Relaxed structures: amorphous SiO2/HfO2 with an oxide layer of 75% Na and 25% Be

Each slab has the added oxide between SiO2 below and HfO2 above. Learned potentials melted, quenched and relaxed it. DFT then relaxed only its middle, for up to 12 steps.

A slab (Be2Hf24Na6O101Si24), relaxed in r2SCAN:
157
Lattice="10.5 0 0 0 10.5 0 0 0 28" pbc="T T F"
O 4.412 6.795 5.257
O 7.144 5.593 5.358
O 6.762 8.245 5.397
O 9.366 8.758 5.405
O 7.743 0.365 5.591
O 1.712 7.989 5.587
O 9.973 4.476 5.84
O 1.966 5.513 5.793
Si 6.051 6.814 5.772
Si 2.872 6.86 5.978
Si 7.913 9.271 5.986
O 7.751 3.126 6.136
Si 8.308 4.665 6.162
Si 0.274 8.526 6.225
O 5.55 1.588 6.267
Si 7.18 1.645 6.466
Si 0.908 4.649 6.699
O 0.64 10.018 6.716
O 3.124 0.401 6.817
O 1.903 3.441 7.222
Si 4.538 0.977 7.385
O 5.881 6.712 7.384
O 10.245 7.582 7.425
O 8.402 5.485 7.559
O 3.268 7.054 7.555
O 7.734 9.245 7.634
Si 1.796 0.036 7.687
O 4.245 4.676 7.76
O 7.498 1.3 8.044
O 0.429 5.288 8.131
Si 4.544 6.226 8.142
Si 3.195 3.532 8.234
Si 9.655 6.299 8.21
O 5.365 10.351 8.235
O 4.045 2.17 8.342
O 1.057 1.199 8.582
Si 6.973 10.341 8.593
O 2.264 9.379 8.733
O 9.126 6.768 9.649
O 4.49 6.434 9.702
O 2.811 3.953 9.763
Si 0.886 1.036 10.221
Na 1.652 5.991 10.193
O 7.338 10.417 10.153
Si 2.501 9.069 10.323
O 9.863 0.571 10.552
O 6.624 7.538 10.615
O 4.146 8.86 10.67
O 2.014 0.054 10.908
O 1.165 2.424 10.932
Si 8.035 6.712 10.908
Si 5.01 7.438 10.875
O 1.596 7.967 10.945
Si 8.332 0.896 11.04
O 7.888 2.451 10.99
O 7.649 5.13 11.076
Si 2.442 3.35 11.248
Si 8.179 3.813 11.895
O 9.796 3.871 11.974
Na 4.539 0.328 12.12
O 3.601 2.648 12.083
O 1.817 4.623 12.087
O 4.558 6.69 12.196
O 8.778 7.369 12.152
Na 0.024 8.994 12.308
O 8.212 0.358 12.542
Si 0.415 4.458 13.004
O 7.524 3.798 13.353
Be 9.147 6.751 13.533
O 6.19 9.311 13.455
O 10.35 5.807 13.579
Be 3.74 2.699 13.656
Si 7.17 0.087 13.769
Hf 4.202 5.724 13.875
O 6.141 1.308 14.027
O 0.79 3.37 14.143
O 4.683 3.788 14.234
O 0.353 0.711 14.347
O 2.871 1.778 14.526
O 2.518 6.19 14.673
Si 1.285 1.955 14.821
O 5.51 6.613 14.845
O 8.362 7.071 14.771
Hf 6.582 3.136 15.026
Hf 6.758 8.109 15.007
O 8.116 9.996 14.97
Na 9.273 5.079 15.562
Na 4.504 0.29 15.68
O 8.259 2.1 15.721
Hf 9.685 0.415 16.009
Si 1.914 6.723 16.09
O 0.357 6.37 16.329
O 2.346 8.27 16.297
O 0.858 1.99 16.414
O 7.303 4.422 16.441
O 6.011 9.009 16.587
O 5.788 2.236 16.823
O 0.159 9.589 17.022
O 2.438 5.75 17.312
O 5.29 5.933 17.488
Hf 7.841 2.612 17.677
O 3.819 0.118 17.949
O 9.475 3.787 17.945
O 9.206 1.152 17.963
O 8.908 6.498 18.087
Hf 1.965 9.183 18.065
Hf 7.117 5.677 18.15
Hf 0.213 5.742 18.278
Hf 0.407 2.267 18.437
Hf 4.745 1.901 18.511
Hf 5.319 9.099 18.453
O 3.922 3.674 18.664
Hf 3.845 5.673 18.679
O 3.697 7.946 18.655
Na 9.135 8.774 18.717
O 1.085 7.524 18.934
O 6.319 0.55 18.954
O 1.39 0.556 18.954
O 6.793 3.865 18.991
O 1.25 4.024 18.99
O 6.625 7.59 19.007
O 5.214 2.241 20.604
O 10.468 2.239 20.58
O 5.213 5.74 20.603
O 10.467 5.738 20.58
O 5.213 9.239 20.604
O 10.466 9.239 20.58
O 2.496 2.233 20.789
O 7.741 2.242 20.788
O 2.495 5.734 20.787
O 7.74 5.739 20.788
O 2.496 9.235 20.79
O 7.738 9.24 20.79
Hf 1.381 0.484 21.068
Hf 6.626 0.491 21.085
Hf 1.381 3.984 21.065
Hf 6.626 3.99 21.086
Hf 1.381 7.485 21.065
Hf 6.626 7.489 21.085
Hf 3.961 2.233 22.187
Hf 9.218 2.239 22.168
Hf 3.96 5.734 22.185
Hf 9.218 5.738 22.167
Hf 3.961 9.234 22.187
Hf 9.217 9.238 22.168
O 0.009 0.489 22.535
O 0.012 3.986 22.536
O 0.01 7.489 22.534
O 2.813 0.483 22.608
O 5.256 0.488 22.56
O 8.07 0.492 22.603
O 2.813 3.984 22.603
O 5.257 3.987 22.561
O 8.072 3.991 22.604
O 2.813 7.483 22.603
O 5.257 7.485 22.56
O 8.071 7.488 22.602

A slab (Be2Hf24Na6O101Si24), relaxed in r2SCAN:
157
Lattice="10.5 0 0 0 10.5 0 0 0 28" pbc="T T F"
O 4.008 6.889 5.296
O 0.987 2.714 5.434
O 1.86 5.415 5.423
O 1.375 8.033 5.48
O 0.278 0.039 5.627
O 5.607 4.732 5.667
O 6.736 7.254 5.681
O 9.162 8.438 5.834
Si 2.464 6.873 5.893
O 5.872 1.86 6.017
Si 5.41 6.345 5.99
Si 0.933 4.253 6.056
Si 0.179 8.973 6.133
O 9.908 4.815 6.161
Si 1.073 1.298 6.286
O 6.916 9.828 6.28
O 2.594 0.757 6.507
Si 6.163 3.413 6.484
O 7.766 3.491 6.502
Si 7.649 8.38 6.472
Si 6.219 0.589 7.014
Si 8.824 4.387 7.302
O 2.664 7.051 7.513
O 1.383 4.031 7.585
O 5.21 6.527 7.589
O 4.829 0.07 7.71
O 0.377 8.959 7.732
O 0.527 1.597 7.816
Si 3.307 0.58 7.962
O 5.564 3.476 7.984
O 8.032 5.595 7.982
O 7.292 1.156 8.127
O 7.77 8.082 8.082
Si 3.836 6.4 8.44
O 9.531 3.603 8.542
O 3.392 2.081 8.585
Si 0.557 3.048 8.564
O 3.46 4.846 8.563
Si 4.21 3.451 8.848
O 2.446 10.055 8.924
Si 7.967 6.8 9.028
Na 8.563 10.155 9.046
Si 0.965 9.454 9.202
Na 7.657 2.726 9.42
O 9.317 6.956 9.844
O 4.101 6.939 9.938
O 6.743 6.594 10.037
O 0.002 10.396 10.014
O 0.973 3.26 10.106
O 1.205 8.07 10.057
O 4.553 3.271 10.458
O 5.582 8.944 10.458
Si 5.47 7.344 10.696
O 6.088 1.091 10.778
Si 0.061 7.255 10.834
O 0.721 5.829 11.191
O 6.873 3.538 11.332
Si 5.608 2.519 11.431
Si 0.544 4.229 11.396
Si 6.262 10.085 11.366
O 7.842 9.683 11.453
O 9.431 3.993 11.586
Na 0.182 0.892 11.962
O 9.969 8.114 12.091
O 5.528 6.913 12.264
Si 8.045 3.898 12.431
O 1.491 3.779 12.571
Si 8.718 8.985 12.694
O 5.485 10.057 12.779
O 5.203 2.187 12.982
O 7.602 5.332 13.046
O 8.069 2.643 13.388
Si 6.724 6.658 13.396
O 7.715 7.933 13.403
O 9.182 10.184 13.637
Be 1.395 2.914 13.791
Si 5.274 0.762 13.87
O 0.192 2.036 14.036
O 3.823 0.514 14.515
Hf 8.985 1.465 14.742
Na 3.663 8.691 14.732
Na 4.202 4.573 14.788
O 6 6.528 14.816
O 6.484 0.529 14.939
O 2.503 2.912 14.871
Be 3.03 1.532 15.353
O 8.064 2.679 16.083
O 10.047 0.993 16.521
O 2.782 4.938 16.52
O 10.497 4.67 16.584
O 4.948 8.46 16.598
O 2.37 8.739 16.568
O 2.234 1.276 16.688
Hf 1.531 3.428 16.722
Na 1.211 6.71 16.719
O 10.25 8.541 16.713
O 4.9 1.599 16.763
O 5.552 4.806 16.848
Hf 6.278 6.851 16.871
Hf 6.069 10.223 16.886
Hf 6.456 2.988 17.244
O 7.378 8.702 17.246
Hf 1.018 10.082 17.167
O 8.089 6.315 17.542
O 7.266 0.934 17.887
Hf 9.1 1.596 18.244
Hf 9.366 4.874 18.214
Hf 3.864 5.004 18.248
Hf 9.113 8.193 18.196
Hf 3.568 8.437 18.234
Hf 3.618 1.421 18.368
O 2.652 3.245 18.398
O 7.931 3.417 18.539
O 2.752 6.667 18.486
O 0.007 3.077 18.635
O 5.274 6.721 18.638
O 4.983 10.178 18.644
O 2.397 10.175 18.694
O 10.085 10.172 18.734
O 5.116 3.099 18.829
O 10.313 6.624 18.779
O 3.958 1.413 20.404
O 9.209 1.416 20.393
O 3.958 4.912 20.404
O 9.212 4.918 20.39
O 3.954 8.42 20.404
O 9.208 8.427 20.39
O 1.24 1.417 20.595
O 6.486 1.414 20.598
O 1.241 4.915 20.592
O 6.486 4.917 20.59
O 1.238 8.419 20.597
O 6.484 8.417 20.591
Hf 0.126 3.165 20.875
Hf 5.373 3.165 20.884
Hf 0.127 6.666 20.873
Hf 5.372 6.666 20.885
Hf 0.124 10.169 20.877
Hf 5.37 10.166 20.887
Hf 2.71 1.414 21.99
Hf 7.964 1.415 21.98
Hf 2.709 4.912 21.988
Hf 7.962 4.917 21.975
Hf 2.708 8.416 21.991
Hf 7.961 8.417 21.976
O 9.257 3.168 22.346
O 9.259 6.669 22.343
O 1.562 3.166 22.411
O 4.006 3.162 22.36
O 6.817 3.17 22.406
O 1.565 6.663 22.406
O 4.007 6.664 22.36
O 6.818 6.668 22.404
O 1.562 10.167 22.411
O 4.006 10.165 22.366
O 6.816 10.164 22.409
O 9.257 10.169 22.353

A slab (Be2Hf24Na6O101Si24), relaxed in r2SCAN:
157
Lattice="10.5 0 0 0 10.5 0 0 0 28" pbc="T T F"
O 7.545 0.778 5.237
O 10.329 0.141 5.353
O 1.851 8.677 5.465
O 4.796 1.503 5.581
O 2.276 0.732 5.731
O 6.737 3.185 5.749
O 2.401 5.958 5.683
Si 8.825 0.057 5.965
Si 6.364 1.635 5.994
O 4.416 7.71 5.966
O 8.548 8.969 5.96
Si 2.773 7.508 6.118
Si 1.202 10.078 6.058
O 2.776 3.269 6.241
O 6.147 5.694 6.161
Si 3.366 1.736 6.348
O 0.393 4.509 6.697
Si 2.027 4.667 6.651
Si 6.69 4.343 6.861
O 9.346 6.672 6.901
Si 5.548 6.995 6.922
Si 8.456 7.984 7.226
O 8.212 4.478 7.404
O 6.854 7.806 7.434
O 8.913 0.657 7.497
Si 9.656 5.201 7.512
O 6.475 1.238 7.576
O 0.888 9.844 7.649
O 2.497 7.604 7.718
O 3.584 1.217 7.863
O 5.593 3.934 8.004
O 2.55 5.073 8.139
O 4.798 6.534 8.283
O 9.142 8.653 8.531
Si 7.773 1.135 8.56
Si 3.217 6.475 8.629
Si 0.05 9.358 8.951
O 8.421 2.507 9.125
O 10.115 5.268 9.06
Si 3.621 1.147 9.415
Si 5.425 3.566 9.636
O 7.312 0.181 9.798
O 10.19 0.222 9.825
O 4.901 2.066 9.845
O 3.767 10.124 9.923
O 2.289 1.853 9.976
O 0.856 8.434 10.003
O 3.031 6.505 10.213
O 4.424 4.581 10.392
O 6.764 3.58 10.648
Si 8.331 3.02 10.658
Si 10.265 5.397 10.662
Na 5.465 6.72 10.712
O 5.685 8.84 10.934
O 1.264 5.045 11.094
O 9.209 4.268 11.186
Si 2.934 4.995 11.194
Si 6.763 10.034 11.232
O 9.811 6.857 11.282
Si 10.064 0.64 11.398
O 8.789 1.722 11.545
Si 0.283 8.171 11.516
Si 4.276 9.915 11.48
Si 2.292 1.935 11.611
O 5.536 0.423 11.917
O 2.852 3.427 11.938
O 0.741 1.605 12.018
O 3.142 0.643 12.135
O 10.344 9.645 12.104
O 7.855 9.878 12.367
Na 5.562 2.484 12.486
O 3.459 5.962 12.537
O 1.349 7.651 12.603
O 3.737 8.729 12.552
Si 2.859 7.465 13.066
O 4.802 3.744 13.994
Na 1.297 0.512 14.165
Na 4.567 10.443 14.307
O 6.262 6.377 14.357
Hf 8.123 10.469 14.449
Hf 4.55 5.549 14.452
O 3.031 7.164 14.647
O 6.505 1.065 14.665
O 9.712 1.09 14.665
O 3.155 1.685 14.779
Be 4.274 2.677 14.939
Na 9.974 3.845 15.048
O 8.199 8.509 14.991
Hf 7.27 7.122 15.893
O 1.328 0.007 16.398
O 4.772 2.736 16.411
O 8.221 2.824 16.443
O 4.185 5.415 16.364
O 4.628 0.146 16.521
O 8.127 0.213 16.519
O 1.056 2.535 16.5
O 0.903 5.232 16.462
O 8.662 5.841 16.544
Hf 2.874 1.443 16.788
Hf 6.476 1.438 16.806
Hf 9.851 1.36 16.834
Hf 2.429 6.554 16.836
Be 10.182 6.182 17.181
O 6.152 8.134 17.156
O 0.553 7.58 17.288
O 3.09 8.239 17.623
Hf 4.764 4.103 18.025
Hf 8.152 4.164 18.02
Hf 1.261 9.36 18.021
Hf 4.804 9.376 18.02
Hf 1.08 3.889 18.082
Na 8.162 9.183 18.067
O 2.956 2.959 18.182
O 9.842 2.834 18.331
O 6.432 2.912 18.253
O 10.112 0.038 18.404
O 6.41 5.389 18.385
O 2.917 0.14 18.507
O 6.296 0.199 18.486
O 9.972 5.378 18.547
O 2.779 5.499 18.48
O 1.176 4.216 20.16
O 4.677 4.216 20.157
O 8.18 4.218 20.155
O 1.169 9.467 20.152
O 4.678 9.466 20.152
O 8.188 9.468 20.152
O 1.176 1.494 20.346
O 4.678 1.491 20.348
O 8.179 1.494 20.343
O 1.175 6.742 20.348
O 4.676 6.741 20.349
O 8.177 6.743 20.344
Hf 2.924 0.38 20.635
Hf 6.43 0.379 20.634
Hf 9.927 0.375 20.637
Hf 2.924 5.626 20.642
Hf 6.427 5.627 20.639
Hf 9.925 5.625 20.64
Hf 1.176 2.96 21.741
Hf 4.678 2.963 21.739
Hf 8.179 2.961 21.737
Hf 1.174 8.214 21.736
Hf 4.677 8.213 21.735
Hf 8.179 8.213 21.735
O 2.927 4.256 22.115
O 6.429 4.255 22.11
O 9.923 4.253 22.113
O 2.923 9.506 22.103
O 6.429 9.506 22.104
O 9.928 9.505 22.115
O 2.927 1.814 22.163
O 6.428 1.814 22.162
O 9.927 1.81 22.164
O 2.925 7.067 22.164
O 6.427 7.066 22.162
O 9.924 7.062 22.164

A slab (Be2Hf24Na6O101Si24), relaxed in r2SCAN:
157
Lattice="10.5 0 0 0 10.5 0 0 0 28" pbc="T T F"
O 3.939 5.173 5.313
O 6.318 6.711 5.29
O 1.421 1.264 5.544
O 8.316 8.392 5.469
O 9.181 1.003 5.611
O 1.202 4.577 5.609
O 3.978 0.631 5.745
O 0.269 9.429 5.745
O 8.992 4.563 5.807
O 10.44 6.802 5.816
O 5.67 9.144 5.777
O 6.534 1.057 5.969
Si 5.37 5.598 5.982
Si 0.126 0.5 6.128
O 6.305 4.277 6.138
Si 6.825 8.054 6.052
Si 2.709 4.539 6.201
Si 9.786 8.22 6.175
Si 10.389 5.257 6.289
Si 5.329 0.082 6.419
Si 2.78 1.459 6.413
O 3.137 3.019 6.498
Si 7.97 1.132 6.692
Si 7.769 4.099 6.797
O 8.038 2.604 7.327
O 4.993 6.322 7.383
O 2.613 5.385 7.585
O 0.086 0.824 7.74
O 7.034 8.044 7.681
O 9.595 8.329 7.791
O 8.042 10.459 7.804
O 2.591 0.856 7.914
O 10.423 5.112 7.924
O 5.168 0.045 8.043
O 7.86 4.992 8.147
Si 3.793 6.082 8.426
Si 8.206 8.943 8.369
Si 1.27 0.757 8.841
Si 9.235 4.966 9.016
O 3.037 7.431 9.054
O 1.559 9.729 9.389
Si 4.972 0.401 9.633
O 4.265 5.26 9.728
O 3.863 1.651 9.812
O 9.817 3.748 9.915
O 9.243 6.274 9.96
Si 2.769 8.805 9.98
O 8.163 8.752 9.966
O 0.632 1.506 10.121
Na 1.654 5.791 10.229
O 4.151 9.575 10.158
O 6.289 0.704 10.376
O 2.05 3.486 10.648
Si 0.487 2.988 10.755
Si 8.886 7.576 10.863
Si 3.349 2.478 11.075
Na 8.195 0.509 11.157
Si 4.667 5.046 11.322
O 10.207 8.336 11.354
O 2.28 8.377 11.465
O 4.537 3.442 11.592
O 6.201 5.431 11.585
O 8.008 7.154 12.125
O 2.954 1.486 12.284
O 0.061 3.046 12.286
O 3.634 5.747 12.306
O 1.057 6.278 12.32
Si 0.963 7.88 12.296
O 8.368 4.559 12.749
Si 7.294 5.807 12.771
O 8.5 1.876 13.063
Be 2.298 5.752 13.094
Si 9.276 3.333 13.287
O 6.07 0.824 13.605
O 0.79 8.579 13.74
Hf 4.165 1.322 13.879
Na 1 0.421 14.052
O 6.634 6.188 14.148
Si 7.499 1.243 14.23
Na 4.656 5.053 14.407
Na 6.462 8.476 14.507
O 2.193 5.486 14.577
O 3.611 2.955 14.708
O 9.907 3.554 14.745
O 8.188 10.369 14.789
O 3.163 10.464 14.82
Be 0.066 7.897 14.907
O 9.853 6.559 15.015
O 7.417 2.424 15.302
Hf 0.691 5.058 15.773
O 4.981 8.566 16.339
O 10.263 8.629 16.284
O 4.928 1.409 16.424
O 10.136 1.352 16.364
Na 3.339 6.835 16.542
O 4.374 4.787 16.622
Hf 3.421 3.013 16.69
Hf 3.735 10.145 16.737
Hf 8.948 10.187 16.673
Hf 8.724 2.985 16.765
Hf 8.778 6.775 16.826
O 1.484 3.462 16.88
O 9.26 4.867 16.854
O 1.2 6.486 17.081
O 7.701 8.656 17.115
O 6.899 6.343 17.43
O 2.593 1.212 17.538
O 7.79 0.965 17.644
O 2.498 8.904 17.581
O 6.999 3.414 17.815
Hf 5.941 8.208 18.025
Hf 0.702 1.574 18.078
Hf 6.009 1.586 18.124
Hf 5.661 4.931 18.098
Hf 0.776 8.181 18.088
O 10.259 10.163 18.438
O 5.048 10.153 18.482
O 9.797 2.883 18.559
O 4.551 3.094 18.571
O 4.673 6.716 18.613
O 9.612 7.014 18.579
O 0.648 1.406 20.222
O 5.899 1.407 20.224
O 0.649 4.916 20.22
O 5.899 4.912 20.224
O 0.65 8.413 20.221
O 5.899 8.413 20.224
O 3.371 1.416 20.417
O 8.621 1.417 20.417
O 3.372 4.916 20.418
O 8.62 4.916 20.416
O 3.371 8.415 20.417
O 8.623 8.414 20.417
Hf 4.486 3.166 20.71
Hf 9.735 3.167 20.706
Hf 4.487 6.667 20.707
Hf 9.737 6.666 20.705
Hf 4.487 10.165 20.707
Hf 9.737 10.166 20.705
Hf 1.901 1.413 21.806
Hf 7.151 1.413 21.808
Hf 1.9 4.915 21.806
Hf 7.151 4.915 21.808
Hf 1.901 8.414 21.806
Hf 7.153 8.414 21.807
O 0.608 3.167 22.176
O 3.049 3.165 22.234
O 5.858 3.165 22.181
O 8.299 3.166 22.233
O 0.607 6.667 22.178
O 3.049 6.665 22.231
O 5.858 6.669 22.18
O 8.3 6.663 22.232
O 0.608 10.165 22.178
O 3.048 10.165 22.23
O 5.859 10.166 22.179
O 8.3 10.164 22.23

A slab (Be2Hf24Na6O101Si24), relaxed in r2SCAN:
157
Lattice="10.5 0 0 0 10.5 0 0 0 28" pbc="T T F"
O 1.486 5.811 5.256
O 1.448 0.438 5.55
O 2.027 2.975 5.512
O 0.643 8.482 5.612
O 9.312 0.175 5.931
O 3.98 1.221 5.927
O 10.128 4.132 6.009
Si 1.259 4.335 5.969
O 6.756 0.891 6.093
Si 2.407 1.551 6.245
Si 1.515 7.2 6.165
O 5.111 9.277 6.173
Si 0.287 9.986 6.172
O 3.102 7.544 6.379
Si 5.26 0.381 6.498
Si 8.188 0.898 6.905
Si 4.492 8.036 7.057
O 8.543 2.497 7.231
O 7.865 5.227 7.185
Si 9.067 4.085 7.264
O 5.612 6.841 7.252
O 1.867 4.511 7.472
O 0.76 6.857 7.571
O 0.387 9.993 7.795
O 2.063 1.444 7.876
O 5.217 0.581 8.098
Si 6.961 6.324 8.051
O 8.077 10.421 8.25
Si 0.943 5.465 8.392
O 10.018 4.666 8.515
O 7.754 7.709 8.484
O 4.125 8.691 8.513
Si 0.948 0.635 8.796
Si 4.861 9.972 9.207
O 10.462 1.881 9.321
Na 3.938 2.363 9.275
Si 7.804 9.174 9.255
O 6.636 5.469 9.484
O 1.838 5.653 9.688
O 8.298 3.401 9.767
O 6.276 9.409 9.801
O 1.097 10.268 10.125
O 3.966 0.227 10.291
O 8.995 9.28 10.312
Si 9.766 2.875 10.433
Si 7.037 4.174 10.501
O 5.612 3.349 10.755
O 3.059 3.604 10.995
O 0.452 3.925 10.987
Si 1.873 4.73 11.002
O 0.584 7.812 10.97
Si 0.014 9.288 10.966
Na 5.173 7.042 11.24
O 3.22 8.406 11.293
Si 3.487 9.929 11.709
O 9.223 2.289 11.836
Be 1.874 7.693 11.874
Si 4.439 3.435 11.99
O 7.605 4.41 11.999
O 2.244 5.816 12.169
O 2.366 0.314 12.448
O 10.377 9.941 12.454
O 4.587 4.907 12.644
O 6.623 7.954 12.572
O 4.705 10.115 12.779
O 4.199 2.296 13.039
Si 8.38 3.227 12.952
Na 8.538 7.176 13.224
O 1.613 8.088 13.336
Si 3.434 5.792 13.45
Na 1.191 3.51 13.676
O 9.571 4.127 13.651
O 4.189 7.124 13.792
Si 0.608 9.226 13.796
O 7.587 2.328 13.938
Hf 5.51 8.656 13.918
Na 8.465 0.168 14.027
Hf 3.199 0.758 14.216
O 9.762 8.717 14.525
O 2.64 5.098 14.628
O 0.068 6.251 14.886
O 1.438 10.152 14.894
Si 9.555 4.988 15.044
O 2.091 2.235 15.089
O 6.926 9.298 15.133
O 8.073 5.607 15.211
O 3.992 9.741 15.294
Be 10.085 7.651 15.573
O 10.478 4.21 16.149
Na 7.291 2.191 16.326
Hf 1.718 5.844 16.328
O 0.944 7.802 16.46
O 8.977 0.364 16.652
Si 2.103 2.335 16.715
O 3.31 7.279 16.694
Hf 2.448 9.225 16.661
O 8.977 7.581 16.774
O 2.943 0.897 16.951
O 2.696 3.865 17.028
Hf 7.62 9.375 16.976
Hf 7.514 5.947 17.168
O 8.139 4.058 17.287
O 5.343 2.486 17.427
O 0.746 2.196 17.625
O 5.608 5.441 17.59
O 6.467 7.754 17.627
O 6.343 0.045 17.826
O 0.69 5.801 18.099
Hf 9.835 3.994 18.209
O 0.929 9.531 18.179
Hf 10.033 0.584 18.286
Hf 4.612 0.78 18.275
Hf 4.36 3.972 18.289
Hf 4.619 7.308 18.252
Hf 10.286 7.683 18.35
O 3.74 9.251 18.45
O 8.757 5.948 18.815
O 8.872 9.277 18.809
O 8.989 2.25 18.888
O 3.457 5.792 18.897
O 3.397 2.303 18.977
O 4.723 0.554 20.465
O 9.97 0.563 20.453
O 4.727 4.056 20.463
O 9.971 4.061 20.457
O 4.727 7.548 20.468
O 9.974 7.557 20.458
O 2.196 0.549 20.649
O 7.442 0.564 20.657
O 2.196 4.048 20.651
O 7.444 4.066 20.662
O 2.2 7.547 20.656
O 7.445 7.56 20.66
Hf 3.312 2.3 20.943
Hf 8.558 2.313 20.942
Hf 3.314 5.797 20.946
Hf 8.56 5.812 20.946
Hf 3.313 9.3 20.948
Hf 8.557 9.313 20.94
Hf 0.723 0.551 22.037
Hf 0.724 4.049 22.041
Hf 0.725 7.549 22.042
Hf 5.974 0.559 22.051
Hf 5.973 4.059 22.053
Hf 5.976 7.556 22.055
O 4.68 2.308 22.42
O 9.93 2.309 22.413
O 4.677 5.8 22.428
O 9.928 5.807 22.419
O 4.676 9.306 22.426
O 9.927 9.312 22.411
O 1.872 2.297 22.464
O 7.123 2.31 22.473
O 1.869 5.796 22.465
O 7.122 5.812 22.479
O 1.868 9.299 22.465
O 7.119 9.31 22.47

A slab (Be2Hf24Na6O101Si24), relaxed in r2SCAN:
157
Lattice="10.5 0 0 0 10.5 0 0 0 28" pbc="T T F"
O 1.109 0.936 5.338
O 3.78 10.468 5.259
O 9.047 0.356 5.548
O 6.567 9.819 5.518
O 8.426 7.992 5.676
Si 2.573 0.771 6.019
Si 8.095 9.594 6.05
Si 10.237 1.318 6.173
O 10.096 2.97 6.183
O 6.473 6.124 6.175
Si 5.128 10.182 6.183
O 3.135 2.263 6.357
O 8.878 5.301 6.422
Si 7.968 6.648 6.532
O 5.051 3.951 6.702
O 5.435 1.147 6.865
Si 9.962 4.317 7.145
O 4.681 8.892 7.068
Si 4.541 2.48 7.153
Si 5.628 5.337 7.325
O 0.673 5.413 7.425
O 2.347 10.496 7.454
O 10.433 0.871 7.727
O 8.275 9.634 7.663
O 2.32 7.533 7.843
O 4.578 6.407 7.933
O 7.896 7.128 8.101
Si 3.906 7.888 8.082
Si 0.96 6.769 8.319
O 10.276 7.886 8.306
O 6.603 4.826 8.524
Si 1.273 0.52 8.559
O 9.624 3.639 8.592
Si 8.754 8.41 8.615
O 4.354 2.448 8.76
O 1.836 1.75 9.447
O 3.999 8.417 9.584
O 1.17 9.759 9.563
Na 7.218 0.981 9.772
Si 3.158 2.619 9.812
O 2.652 4.151 9.808
O 1.158 6.238 9.85
O 8.647 9.026 10.105
Si 9.262 3.686 10.181
Si 6.633 4.922 10.153
O 5.324 0.132 10.382
O 8.211 4.926 10.521
O 8.785 2.279 10.642
Si 1.536 4.924 10.698
O 5.931 3.585 10.755
O 5.788 6.157 10.804
Si 4.405 9.453 10.773
O 0.183 4.079 10.94
Si 1.419 9.417 11.144
O 3.712 2.263 11.292
O 2.939 9.915 11.496
Si 9.085 9.523 11.613
O 0.069 10.233 11.715
O 1.232 7.975 11.78
Na 0.162 1.939 11.868
Si 5.09 2.856 11.912
O 5.075 8.468 11.936
O 8.018 0.122 12.091
O 2.179 5.01 12.202
Si 5.46 6.93 12.212
O 9.144 8.2 12.519
Be 0.067 7.445 12.567
O 6.072 1.873 12.7
O 4.566 3.904 13.048
O 4.177 6.402 13.12
Si 7.102 0.771 13.25
O 6.716 6.662 13.172
Si 3.364 5.003 13.306
O 10.323 6.346 13.561
Na 3.987 9.684 13.794
O 10.337 2.513 13.873
O 6.317 10.127 14.04
Hf 8.485 6.769 14.077
Na 0.551 4.473 14.339
O 7.966 1.412 14.524
Na 5.966 4.824 14.7
O 2.825 4.707 14.802
Si 9.59 1.762 15.008
O 8.137 5.066 15.116
O 9.973 0.263 15.445
O 8.309 8.278 15.365
O 2.213 10.124 15.381
Be 0.704 9.91 15.726
Hf 7.174 10.188 15.915
O 5.217 9.906 16.346
O 9.606 2.671 16.43
Na 3.317 7.294 16.448
O 1.979 2.229 16.564
O 4.739 5.411 16.608
O 4.582 2.25 16.67
Hf 3.324 3.838 16.717
Hf 3.224 0.546 16.806
O 10.085 5.987 16.787
O 0.292 8.851 16.831
Hf 8.673 4.471 16.961
O 7.135 1.16 17.213
Hf 8.92 7.798 17.275
O 7.625 6.263 17.659
O 7.327 9.002 17.67
O 3.314 9.179 17.738
O 7.035 3.853 17.94
O 1.956 4.263 18.047
Hf 0.472 2.083 18.195
Hf 5.888 2.215 18.272
Hf 5.802 5.566 18.284
Hf 5.345 9.207 18.285
O 1.883 0.548 18.371
Hf 0.759 5.746 18.44
O 2.078 7.146 18.382
Hf 1.372 9.026 18.505
O 9.883 3.987 18.733
O 4.738 0.564 18.845
O 9.869 0.632 18.822
O 4.598 3.912 18.783
O 4.929 7.341 18.803
O 10.019 7.546 18.927
O 0.61 2.217 20.468
O 5.863 2.217 20.473
O 0.614 5.713 20.466
O 5.863 5.719 20.474
O 0.613 9.214 20.468
O 5.866 9.214 20.472
O 3.338 2.22 20.67
O 8.584 2.218 20.661
O 3.336 5.721 20.668
O 8.586 5.721 20.661
O 3.335 9.222 20.67
O 8.588 9.218 20.662
Hf 9.701 0.47 20.95
Hf 9.7 3.969 20.948
Hf 9.702 7.469 20.948
Hf 4.452 0.47 20.961
Hf 4.452 3.971 20.958
Hf 4.45 7.472 20.96
Hf 1.865 2.219 22.054
Hf 7.117 2.217 22.055
Hf 1.864 5.717 22.054
Hf 7.119 5.719 22.055
Hf 1.863 9.218 22.055
Hf 7.12 9.216 22.055
O 0.571 0.469 22.423
O 5.825 0.468 22.43
O 0.571 3.969 22.422
O 5.824 3.971 22.431
O 0.57 7.469 22.423
O 5.824 7.474 22.43
O 3.011 0.47 22.485
O 8.267 0.468 22.477
O 3.012 3.969 22.482
O 8.265 3.969 22.474
O 3.01 7.469 22.483
O 8.267 7.467 22.479
